Relaxed surfaces of Rh4As3Te2 (R3m)

Miller indices refer to the conventional cell with roughly a = 3.7 Å, c = 42.8 Å. A slab's termination, or an adsorbate's site, needn't be the most stable one. Unless it was free, the lattice is the bulk crystal's, which may come from another functional.

A (0001) slab (3 As, 4 Rh and 2 Te atoms), relaxed in RPBE:
9
Lattice="3.7292 0 0 -1.8646 3.2295 0 0 0 25.7215" pbc="T T F"
Te 0 0 7.103
Rh 0 2.153 8.747
As 1.865 1.077 9.999
Rh 0 2.153 11.49
As 0 0 12.857
Rh 0 2.153 14.225
As 1.865 1.077 15.715
Rh 0 2.153 16.967
Te 0 0 18.612

A (0001) slab with O added as an adsorbate (9 As, 1 O, 12 Rh and 6 Te atoms), relaxed in RPBE with the first 18 atoms held:
28
Lattice="0 6.4591 0 -5.5937 3.2295 0 0 0 25.7215" pbc="T T F"
Te 0 0 5.853
Te -1.865 3.23 5.853
Te -3.729 6.459 5.853
Rh -3.729 2.153 7.497
Rh 0 2.153 7.497
Rh -1.865 5.383 7.497
As -1.865 1.077 8.749
As -3.729 4.306 8.749
As 0 4.306 8.749
Rh -3.729 2.153 10.24
Rh 0 2.153 10.24
Rh -1.865 5.383 10.24
As 0 0 11.607
As -1.865 3.23 11.607
As -3.729 6.459 11.607
Rh -3.729 2.153 12.975
Rh 0 2.153 12.975
Rh -1.865 5.383 12.975
As -0.002 4.307 14.141
As -1.847 1.106 14.761
As -3.746 4.276 14.761
Rh -5.581 5.707 15.738
Rh -4.003 8.439 15.738
Rh -1.633 5.249 15.795
Te -3.546 6.353 17.345
Te -1.615 3.296 17.641
Te -5.526 9.439 17.641
O -0.404 4.54 18.765

A (0001) slab with O added as an adsorbate (9 As, 1 O, 12 Rh and 6 Te atoms), relaxed in RPBE with the first 18 atoms held:
28
Lattice="0 6.4591 0 -5.5937 3.2295 0 0 0 25.7215" pbc="T T F"
Te 0 0 5.853
Te -1.865 3.23 5.853
Te -3.729 6.459 5.853
Rh -3.729 2.153 7.497
Rh 0 2.153 7.497
Rh -1.865 5.383 7.497
As -1.865 1.077 8.749
As -3.729 4.306 8.749
As 0 4.306 8.749
Rh -3.729 2.153 10.24
Rh 0 2.153 10.24
Rh -1.865 5.383 10.24
As 0 0 11.607
As -1.865 3.23 11.607
As -3.729 6.459 11.607
Rh -3.729 2.153 12.975
Rh 0 2.153 12.975
Rh -1.865 5.383 12.975
As -3.729 4.329 14.134
As -5.563 7.527 14.755
As -1.895 7.527 14.755
Rh -3.729 2.492 15.678
Rh -5.342 5.244 15.811
Rh -2.116 5.244 15.811
Te -1.787 3.065 17.383
Te -0.077 6.294 17.383
Te -3.729 6.053 17.781
O -3.729 4.467 18.838

A (0001) slab (9 As, 12 Rh and 6 Te atoms), relaxed in RPBE with the first 18 atoms held:
27
Lattice="0 6.4591 0 -5.5937 3.2295 0 0 0 25.7215" pbc="T T F"
Te 0 0 5.853
Te -1.865 3.23 5.853
Te -3.729 6.459 5.853
Rh -3.729 2.153 7.497
Rh 0 2.153 7.497
Rh -1.865 5.383 7.497
As -1.865 1.077 8.749
As -3.729 4.306 8.749
As 0 4.306 8.749
Rh -3.729 2.153 10.24
Rh 0 2.153 10.24
Rh -1.865 5.383 10.24
As 0 0 11.607
As -1.865 3.23 11.607
As -3.729 6.459 11.607
Rh -3.729 2.153 12.975
Rh 0 2.153 12.975
Rh -1.865 5.383 12.975
As -1.866 1.077 14.454
As -3.731 4.307 14.454
As -0.001 4.307 14.451
Rh -3.732 2.154 15.719
Rh -0.002 2.155 15.719
Rh -1.865 5.383 15.718
Te -0.002 0.002 17.348
Te -1.867 3.23 17.348
Te -3.73 6.46 17.348

A (0001) slab with O2H added as an adsorbate (9 As, 1 H, 2 O, 12 Rh and 6 Te atoms), relaxed in RPBE with the first 18 atoms held:
30
Lattice="0 6.4591 0 -5.5937 3.2295 0 0 0 25.7215" pbc="T T F"
Te 0 0 5.853
Te -1.865 3.23 5.853
Te -3.729 6.459 5.853
Rh -3.729 2.153 7.497
Rh 0 2.153 7.497
Rh -1.865 5.383 7.497
As -1.865 1.077 8.749
As -3.729 4.306 8.749
As 0 4.306 8.749
Rh -3.729 2.153 10.24
Rh 0 2.153 10.24
Rh -1.865 5.383 10.24
As 0 0 11.607
As -1.865 3.23 11.607
As -3.729 6.459 11.607
Rh -3.729 2.153 12.975
Rh 0 2.153 12.975
Rh -1.865 5.383 12.975
As -3.722 4.302 14.123
As -1.859 1.099 14.687
As -0.023 4.288 14.685
Rh -5.33 5.23 15.702
Rh -3.731 2.425 15.805
Rh -2.106 5.242 15.815
Te -0.224 6.431 17.343
Te -3.824 6.674 17.344
Te -1.908 3.247 17.568
O -3.336 4.11 18.977
O -3.096 3.578 20.32
H -2.636 4.334 20.735
